Relaxed structures: I4/mmm Ba4As2O(001) on R-3c NaNO3(10-14)

3 cells of Ba4As2O(001) on 2 of NaNO3(10-14), with [010] along [1-210]; the film is strained by +2.3% and −2.0% in the plane and +0.1% along its normal. The learned potential PET-MAD placed the film on the substrate, for up to three pairs of terminations. DFT then relaxed up to 6 Å on each side of the interface, with the rest of the substrate held and the rest of the film rigid, and the same atoms of each slab alone.

The strained slab of I4/mmm Ba4As2O(001) alone (18 As, 36 Ba and 9 O atoms), relaxed in r2SCAN+rVV10:
63
Lattice="5.0344 0 0 0 15.7597 0 0 0 38.4" pbc="T T F"
Ba 2.496 3.312 7.501
Ba 2.493 8.579 7.501
Ba 2.499 13.809 7.503
As 5.013 0.676 8.178
As 5.014 5.929 8.178
As 5.014 11.182 8.178
O 2.496 3.307 10.05
O 2.496 8.563 10.049
O 2.497 13.81 10.052
Ba 2.494 0.68 10.368
Ba 2.496 5.934 10.369
Ba 2.498 11.186 10.384
Ba 5.013 3.304 10.49
Ba 5.013 8.55 10.483
Ba 5.014 13.813 10.487
As 5.015 0.678 12.914
As 5.015 5.931 12.914
As 5.015 11.184 12.914
Ba 2.497 3.304 13.592
Ba 2.497 8.558 13.592
Ba 2.497 13.811 13.592
Ba 5.015 0.678 16.176
Ba 5.015 5.931 16.176
Ba 5.015 11.184 16.176
As 2.497 3.304 16.855
As 2.497 8.558 16.855
As 2.497 13.811 16.855
Ba 2.497 0.678 19.198
O 5.015 0.678 19.198
Ba 5.015 3.304 19.198
Ba 2.497 5.931 19.198
O 5.015 5.931 19.198
Ba 5.015 8.558 19.198
Ba 2.497 11.184 19.198
O 5.015 11.184 19.198
Ba 5.015 13.811 19.198
As 2.497 3.304 21.541
As 2.497 8.558 21.541
As 2.497 13.811 21.541
Ba 5.015 0.678 22.219
Ba 5.015 5.931 22.219
Ba 5.015 11.184 22.219
Ba 2.497 3.304 24.803
Ba 2.497 8.558 24.803
Ba 2.497 13.811 24.803
As 5.015 0.678 25.482
As 5.015 5.931 25.482
As 5.015 11.184 25.482
Ba 5.012 3.31 27.927
Ba 5.012 8.563 27.927
Ba 5.012 13.816 27.927
Ba 2.493 0.685 28.022
Ba 2.493 5.938 28.022
Ba 2.493 11.191 28.022
O 2.498 3.308 28.395
O 2.498 8.562 28.395
O 2.498 13.815 28.395
As 5.009 0.676 30.224
As 5.009 5.929 30.224
As 5.009 11.182 30.224
Ba 2.496 3.318 30.953
Ba 2.496 8.572 30.953
Ba 2.496 13.825 30.953
